Relaxed crystal structures

Cr2(SO4)3 (R-3), relaxed in r2SCAN+U:
{"group": "R-3", "cell": {"a": 8.139, "c": 22.098}, "sites": [["Cr", "6c", 0, 0, 0.1439], ["Cr", "6c", 0, 0, 0.3484], ["S", "18f", 0.0023, 0.2907, 0.7493], ["O", "18f", 0.0086, 0.8022, 0.1926], ["O", "18f", 0.0373, 0.2071, 0.0889], ["O", "18f", 0.0865, 0.2268, 0.7018], ["O", "18f", 0.0869, 0.2293, 0.4]]}

Cr12O17S (C2), relaxed in r2SCAN+U:
{"group": "C2", "cell": {"a": 8.713, "b": 5.023, "c": 13.809, "beta": 91.41}, "sites": [["S", "2a", 0, 0.3396, 0], ["O", "4c", 0.1514, 0.852, -0.0007], ["O", "2b", 0, 0.6944, 0.5], ["O", "4c", 0.1519, 0.1502, 0.5], ["O", "4c", 0.1609, 0.8027, 0.3377], ["O", "4c", 0.3121, 0.3466, 0.3372], ["O", "4c", 0.0083, 0.3472, 0.3374], ["O", "4c", 0.3195, 0.6952, 0.1707], ["O", "4c", 0.4705, 0.1546, 0.1762], ["O", "4c", 0.1653, 0.1509, 0.1779], ["Cr", "4c", -0.0119, 0.9921, 0.1051], ["Cr", "4c", -0.0038, -0.0015, 0.404], ["Cr", "4c", 0.1641, 0.4983, 0.4334], ["Cr", "4c", 0.1563, 0.5008, 0.2416], ["Cr", "4c", 0.3096, 0.0226, 0.0788], ["Cr", "4c", 0.3244, -0.003, 0.2705]]}

Cr4O5S (P321), relaxed in r2SCAN+U:
{"group": "P321", "cell": {"a": 5.109, "c": 14.258}, "sites": [["S", "3e", 0.3186, 0, 0], ["O", "3f", 0.6982, 0, 0.5], ["O", "6g", 0.9695, 0.3344, 0.3451], ["O", "6g", 0.0284, 0.6674, 0.1898], ["Cr", "2c", 0, 0, 0.1223], ["Cr", "2c", 0, 0, 0.4075], ["Cr", "2d", "2/3", "1/3", 0.4375], ["Cr", "2d", "2/3", "1/3", 0.253], ["Cr", "2d", "1/3", "2/3", 0.0997], ["Cr", "2d", "1/3", "2/3", 0.2821]]}

Cr12O17S (P2/c), relaxed in r2SCAN+U:
{"group": "P2/c", "cell": {"a": 16.556, "b": 5.023, "c": 7.315, "beta": 95.74}, "sites": [["S", "2e", 0, 0.3397, 0.25], ["O", "4g", 0.1744, 0.1951, 0.2542], ["O", "4g", 0.3388, 0.3036, 0.2525], ["O", "2f", 0.5, 0.1973, 0.25], ["O", "4g", 0.0583, 0.8551, 0.4012], ["O", "4g", 0.1293, 0.6524, 0.1058], ["O", "4g", 0.2299, 0.6558, 0.41], ["O", "4g", 0.2891, 0.8459, 0.1006], ["O", "4g", 0.3882, 0.8486, 0.404], ["O", "4g", 0.4505, 0.6529, 0.098], ["Cr", "4g", 0.0733, -0.0082, 0.1509], ["Cr", "4g", 0.1179, 0.5199, 0.3622], ["Cr", "4g", 0.2409, 0.4987, 0.1586], ["Cr", "4g", 0.275, 0.003, 0.35], ["Cr", "4g", 0.4018, -0.0005, 0.1537], ["Cr", "4g", 0.4369, 0.5011, 0.3487]]}

Cr20O29S (C2), relaxed in r2SCAN+U:
{"group": "C2", "cell": {"a": 18.586, "b": 5.001, "c": 12.496, "beta": 121.28}, "sites": [["S", "2a", 0, 0.337, 0], ["O", "4c", 0.2029, 0.3038, 0.7992], ["O", "4c", 0.4007, 0.3057, 0.5998], ["O", "2b", 0, 0.6983, 0.5], ["O", "4c", 0.1978, 0.694, 0.299], ["O", "4c", 0.3982, 0.6929, 0.1048], ["O", "4c", 0.0287, 0.85, 0.1249], ["O", "4c", 0.2319, 0.845, 0.9202], ["O", "4c", 0.4315, 0.8475, 0.7168], ["O", "4c", 0.6311, 0.8474, 0.5229], ["O", "4c", 0.8284, 0.849, 0.3238], ["O", "4c", 0.0314, 0.155, 0.6204], ["O", "4c", 0.2298, 0.1536, 0.4222], ["O", "4c", 0.426, 0.1542, 0.2312], ["O", "4c", 0.6339, 0.1503, 0.0156], ["O", "4c", 0.8302, 0.1476, 0.8209], ["Cr", "4c", 0.0819, 0.9888, 0.0176], ["Cr", "4c", 0.2797, -0.0024, 0.8199], ["Cr", "4c", 0.4779, 0.0001, 0.6153], ["Cr", "4c", 0.6776, 0.001, 0.4202], ["Cr", "4c", 0.8755, 0.0021, 0.2225], ["Cr", "4c", 0.0782, 0.0015, 0.5191], ["Cr", "4c", 0.2765, -0.0004, 0.32], ["Cr", "4c", 0.4749, 0.0187, 0.1359], ["Cr", "4c", 0.681, -0.0044, 0.9175], ["Cr", "4c", 0.8791, 0.0011, 0.7189]]}
